Relaxed structures: ZrNBr on GaSe

In the stack, the two sheets are strained by up to about 3% to share a cell.

The stack (Br14Ga14N14Se14Zr14), relaxed in r2SCAN+rVV10:
70
Lattice="9.7834 0 0 -4.8917 8.4726 0 0 0 28.8874" pbc="T T F"
Se 4.193 0.806 6.98
Se 0.699 2.018 6.981
Se 6.988 3.228 6.98
Se 3.494 4.439 6.98
Se 0 5.648 6.982
Se -3.494 6.858 6.981
Se 2.794 8.069 6.98
Ga 0 0 8.166
Ga 6.29 1.211 8.167
Ga 2.796 2.42 8.166
Ga -0.7 3.631 8.166
Ga 5.59 4.842 8.166
Ga 2.096 6.052 8.166
Ga -1.397 7.263 8.166
Ga 6.289 1.214 10.592
Ga 2.799 2.418 10.591
Ga -0.7 3.63 10.59
Ga 5.588 4.841 10.592
Ga 2.097 6.053 10.591
Ga -1.399 7.264 10.592
Ga -4.892 8.471 10.596
Se 4.192 0.808 11.785
Se 0.705 2.018 11.778
Se 6.989 3.224 11.783
Se 3.495 4.442 11.778
Se -0.003 5.647 11.765
Se -3.496 6.855 11.785
Se 2.791 8.073 11.783
Br 5.903 0.978 15.355
Br -0.396 2.188 15.363
Br 3.102 3.391 15.362
Br 6.598 4.613 15.357
Br 0.314 5.821 15.375
Br 3.808 7.026 15.357
Br -2.484 8.24 15.355
Zr 7.997 0.574 17.324
Zr 1.708 1.784 17.327
Zr 5.201 2.994 17.326
Zr -1.088 4.204 17.327
Zr 2.406 5.416 17.326
Zr 5.902 6.625 17.323
Zr -0.388 7.835 17.326
N 0.309 0.169 17.75
N 3.805 1.379 17.753
N 7.297 2.591 17.753
N 1.009 3.8 17.753
N 4.504 5.011 17.751
N -1.787 6.223 17.751
N 1.709 7.433 17.752
N 7.997 0.574 19.467
N 1.708 1.783 19.466
N 5.201 2.994 19.466
N -1.088 4.205 19.466
N 2.406 5.415 19.466
N 5.901 6.625 19.466
N -0.388 7.835 19.467
Zr 0.31 0.169 19.892
Zr 3.804 1.379 19.894
Zr 7.299 2.591 19.893
Zr 1.009 3.802 19.894
Zr 4.504 5.012 19.892
Zr -1.786 6.222 19.893
Zr 1.709 7.432 19.893
Br 5.9 0.977 21.858
Br -0.39 2.187 21.857
Br 3.105 3.397 21.857
Br 6.599 4.608 21.857
Br 0.311 5.819 21.857
Br 3.804 7.029 21.858
Br -2.485 8.239 21.858
